Relaxed crystal structures

CaRuB2 (Pnma), relaxed in r2SCAN:
{"group": "Pnma", "cell": {"a": 5.933, "b": 5.335, "c": 6.27}, "sites": [["Ca", "4c", 0.0042, 0.25, 0.6476], ["Ru", "4c", 0.1828, 0.25, 0.1953], ["B", "8d", 0.3814, 0.0757, 0.4505]]}

CaYRu2B4 (Pmn21), relaxed in r2SCAN:
{"group": "Pmn2_1", "cell": {"a": 5.286, "b": 5.905, "c": 6.344}, "sites": [["Y", "2a", 0, 0.76, 0.66], ["Ca", "2a", 0, 0.2598, 0.843], ["Ru", "2a", 0, 0.931, 0.1856], ["Ru", "2a", 0, 0.4331, 0.313], ["B", "4b", 0.1676, 0.1254, 0.4615], ["B", "4b", 0.1683, 0.6222, 0.0431]]}

CaLuRu2B4 (P21/m), relaxed in r2SCAN:
{"group": "P2_1/m", "cell": {"a": 5.865, "b": 5.264, "c": 6.296, "beta": 89.33}, "sites": [["Lu", "2e", 0.008, 0.25, 0.6693], ["Ca", "2e", 0.5065, 0.25, 0.8542], ["Ru", "2e", 0.1811, 0.25, 0.2048], ["Ru", "2e", 0.6825, 0.25, 0.3242], ["B", "4f", 0.3691, 0.0706, 0.456], ["B", "4f", 0.8781, 0.0871, 0.0389]]}

CaLuRu2B4 (Pmc21), relaxed in r2SCAN:
{"group": "Pmc2_1", "cell": {"a": 5.265, "b": 6.293, "c": 5.842}, "sites": [["Lu", "2a", 0, 0.4094, 0.01], ["Ca", "2b", 0.5, 0.0891, 0.9898], ["Ru", "2a", 0, 0.9295, 0.1797], ["Ru", "2b", 0.5, 0.5577, 0.8162], ["B", "4c", 0.1645, 0.2162, 0.3665], ["B", "4c", 0.3257, 0.2956, 0.6248]]}

Y2Ru2BeB3 (P21), relaxed in r2SCAN:
{"group": "P2_1", "cell": {"a": 5.401, "b": 6.361, "c": 6.005, "beta": 90.81}, "sites": [["Y", "2a", 0.2555, 0.66, 0.7456], ["Y", "2a", 0.7519, 0.3463, 0.7385], ["Ru", "2a", 0.2695, 0.1871, 0.9247], ["Ru", "2a", 0.745, 0.8227, 0.5712], ["Be", "2a", 0.0662, 0.4588, 0.1148], ["B", "2a", 0.43, 0.4552, 0.1193], ["B", "2a", 0.583, 0.5432, 0.3782], ["B", "2a", 0.9106, 0.5538, 0.3898]]}

Y2Ru2BeB3 (Pc), relaxed in r2SCAN:
{"group": "Pc", "cell": {"a": 5.401, "b": 6.366, "c": 5.993, "beta": 90.93}, "sites": [["Y", "2a", 0.255, 0.4086, 0], ["Y", "2a", 0.7526, 0.0942, 0.9899], ["Ru", "2a", 0.2702, 0.9312, 0.1765], ["Ru", "2a", 0.7454, 0.5668, 0.821], ["Be", "2a", 0.0771, 0.204, 0.3658], ["B", "2a", 0.4386, 0.2005, 0.3645], ["B", "2a", 0.5936, 0.2888, 0.6237], ["B", "2a", 0.9221, 0.2984, 0.6394]]}

CaLuRu2B4 (Pmn21), relaxed in r2SCAN:
{"group": "Pmn2_1", "cell": {"a": 5.238, "b": 5.855, "c": 6.3}, "sites": [["Lu", "2a", 0, 0.762, 0.66], ["Ca", "2a", 0, 0.2605, 0.8386], ["Ru", "2a", 0, 0.9312, 0.1816], ["Ru", "2a", 0, 0.4314, 0.3127], ["B", "4b", 0.1693, 0.1203, 0.458], ["B", "4b", 0.168, 0.6201, 0.0355]]}
